Relaxed structures: In0.625Ga0.375Sb/In0.5625Al0.4375Sb on InSb(001)

Each layer is strained to the substrate's lattice, and an alloy is one quasirandom cell.

A superlattice of the two layers (Al11Ga7In30Sb48), relaxed in r2SCAN:
96
Lattice="9.2306 0 0 0 9.2306 0 0 0 37.1706" pbc="T T T"
Ga 4.63 4.628 0.725
In 9.222 9.212 0.727
In 9.225 4.635 0.759
In 4.624 9.213 0.765
Sb 2.424 4.616 2.254
Sb 6.813 4.632 2.26
Sb 2.298 9.229 2.365
Sb 6.933 9.217 2.371
In 2.348 2.344 3.942
In 6.887 2.345 3.914
In 2.349 6.886 3.946
In 6.886 6.888 3.944
Sb 9.214 2.414 5.504
Sb 9.22 6.817 5.514
Sb 4.637 2.304 5.615
Sb 4.631 6.927 5.626
In 9.194 0.002 7.025
Ga 4.642 4.614 7.034
Ga 9.189 4.614 7.017
Ga 4.654 0.002 7.05
Sb 2.297 4.614 8.372
Sb 2.408 0.001 8.477
Sb 6.918 4.615 8.524
Sb 6.823 0 8.628
In 2.336 2.344 10.028
Ga 6.884 2.343 10.023
In 2.336 6.886 10.029
Ga 6.884 6.888 10.025
Sb 9.131 2.302 11.485
Sb 9.13 6.928 11.49
Sb 4.707 2.415 11.587
Sb 4.708 6.816 11.593
In 4.652 0.003 13.099
In 9.191 0.003 13.123
Ga 4.666 4.613 13.116
In 9.203 4.612 13.101
Sb 2.411 4.612 14.586
Sb 2.323 0.004 14.69
Sb 6.838 4.605 14.666
Sb 6.904 0.01 14.77
In 2.352 2.341 16.285
In 6.886 2.341 16.345
In 2.353 6.89 16.272
In 6.886 6.891 16.305
Sb 0.005 6.914 17.846
Sb 0.018 2.314 17.882
Sb 4.602 2.387 18.006
Sb 4.619 6.843 17.972
Al 4.625 4.63 19.494
In 9.219 4.626 19.485
In 4.627 9.219 19.533
In 9.219 9.214 19.486
Sb 6.842 4.615 21.042
Sb 2.389 4.695 20.988
Sb 2.296 9.15 21.12
Sb 6.934 0.004 21.173
Al 6.913 2.352 22.548
Al 2.318 6.878 22.546
Al 6.914 6.882 22.535
In 2.317 2.351 22.582
Sb 4.621 6.837 23.983
Sb 9.226 6.824 23.966
Sb 4.721 2.391 24.094
Sb 9.126 2.401 24.076
Al 4.648 4.647 25.555
Al 9.199 4.646 25.553
In 4.65 9.197 25.562
In 9.194 9.196 25.56
Sb 2.308 4.618 26.94
Sb 6.924 4.714 27.045
Sb 2.315 0.004 27.121
Sb 6.913 9.139 27.228
In 2.326 2.366 28.659
In 6.909 2.362 28.663
In 2.325 6.872 28.655
Al 6.91 6.874 28.659
Sb 9.137 6.907 30.149
Sb 4.714 6.818 30.212
Sb 0.003 2.315 30.255
Sb 4.617 2.409 30.318
Al 4.651 4.648 31.807
In 9.198 4.647 31.821
In 4.649 9.196 31.78
In 9.194 9.191 31.818
Sb 2.398 4.721 33.284
Sb 6.834 4.62 33.4
Sb 2.326 9.125 33.376
Sb 6.899 9.228 33.491
In 2.34 2.337 34.83
Al 6.889 2.338 34.874
Al 2.342 6.891 34.861
Al 6.892 6.895 34.88
Sb 0.008 6.906 36.247
Sb 9.154 2.321 36.313
Sb 4.689 2.389 36.421
Sb 4.612 6.84 36.357
